Relaxed surfaces of KPb2C2O6F (P63/mmc)

Miller indices refer to the conventional cell with roughly a = 5.3 Å, c = 13.9 Å. A slab's termination, or an adsorbate's site, needn't be the most stable one. Unless it was free, the lattice is the bulk crystal's, which may come from another functional.

A (0001) slab (4 C, 2 F, 2 K, 12 O and 4 Pb atoms), relaxed in r2SCAN+rVV10:
24
Lattice="5.2645 0 0 -2.6323 4.5592 0 0 0 27.154" pbc="T T F"
Pb 2.632 1.52 7.85
C 0 0 8.176
O 0 1.287 8.167
O -1.518 3.916 8.167
O 1.518 3.916 8.167
F 2.632 1.52 10.122
K 0 3.039 10.124
C 0 0 12.13
O 0 1.288 12.138
O -1.517 3.915 12.138
O 1.517 3.915 12.138
Pb 2.632 1.52 12.478
Pb 0 3.039 14.676
C 0 0 15.024
O 1.115 0.644 15.016
O 4.149 0.644 15.016
O 2.632 3.272 15.016
K 2.632 1.52 17.03
F 0 3.039 17.032
C 0 0 18.979
O 1.114 0.643 18.987
O 4.15 0.643 18.987
O 2.632 3.273 18.987
Pb 0 3.039 19.304

A (0001) slab (8 C, 4 F, 4 K, 24 O and 8 Pb atoms), relaxed in r2SCAN+rVV10 with the first 24 atoms held:
48
Lattice="5.2645 0 0 -2.6323 4.5592 0 0 0 41.0416" pbc="T T F"
Pb 0 3.039 14.724
O 1.108 0.64 15.046
O 4.156 0.64 15.046
O 2.632 3.279 15.046
C 0 0 15.053
K 2.632 1.52 17.049
F 0 3.039 17.049
C 0 0 19.045
O 1.108 0.64 19.051
O 4.156 0.64 19.051
O 2.632 3.279 19.051
Pb 0 3.039 19.374
Pb 2.632 1.52 21.668
C 0 0 21.997
O 0 1.28 21.99
O -1.524 3.919 21.99
O 1.524 3.919 21.99
F 2.632 1.52 23.993
K 0 3.039 23.993
C 0 0 25.989
O 0 1.28 25.995
O -1.524 3.919 25.995
O 1.524 3.919 25.995
Pb 2.632 1.52 26.318
Pb 2.632 1.52 7.873
C 0 0 8.197
O 0 1.287 8.189
O -1.518 3.916 8.189
O 1.518 3.916 8.189
F 2.632 1.52 10.145
K 0 3.039 10.146
C 0 0 12.154
O 0 1.288 12.161
O -1.517 3.915 12.161
O 1.517 3.915 12.161
Pb 2.632 1.52 12.499
Pb 0 3.039 28.543
C 0 0 28.888
O 1.115 0.644 28.88
O 4.149 0.644 28.88
O 2.632 3.272 28.88
K 2.632 1.52 30.895
F 0 3.039 30.897
C 0 0 32.845
O 1.114 0.643 32.853
O 4.15 0.643 32.853
O 2.632 3.273 32.853
Pb 0 3.039 33.168
